Relaxed surfaces of NaPd3Si2 (Imma)

Miller indices refer to the conventional cell with roughly a = 6.9 Å, b = 10.1 Å, c = 5.7 Å. A slab's termination, or an adsorbate's site, needn't be the most stable one. Unless it was free, the lattice is the bulk crystal's, which may come from another functional.

A (010) slab (6 Na, 18 Pd and 12 Si atoms), relaxed in PBEsol with the first 12 atoms held:
36
Lattice="5.6589 0 0 0 7.0245 0 0 0 27.8114" pbc="T T F"
Si 4.624 0 12.305
Si 3.864 3.512 12.305
Pd 2.829 1.416 13.059
Pd 0 2.097 13.059
Pd 0 4.928 13.059
Pd 2.829 5.609 13.059
Si 1.035 0 13.812
Si 1.794 3.512 13.812
Na 4.059 0 15.506
Pd 1.415 1.756 15.506
Na 4.429 3.512 15.506
Pd 1.415 5.268 15.506
Si 0.999 0 7.62
Si 1.831 3.512 7.62
Pd 2.808 1.419 8.112
Pd 0.022 2.093 8.112
Pd 0.022 4.932 8.112
Pd 2.808 5.605 8.112
Si 4.569 0 8.909
Si 3.92 3.512 8.909
Na 1.603 0 10.638
Pd 4.244 1.756 10.614
Na 1.227 3.512 10.638
Pd 4.244 5.268 10.614
Si 1.011 0 17.225
Si 1.819 3.512 17.225
Pd 2.823 1.413 17.914
Pd 0.007 2.099 17.914
Pd 0.007 4.925 17.914
Pd 2.823 5.611 17.914
Si 4.583 0 18.819
Si 3.906 3.512 18.819
Pd 4.244 1.756 20.328
Pd 4.244 5.268 20.328
Na 1.593 0 20.405
Na 1.236 3.512 20.405
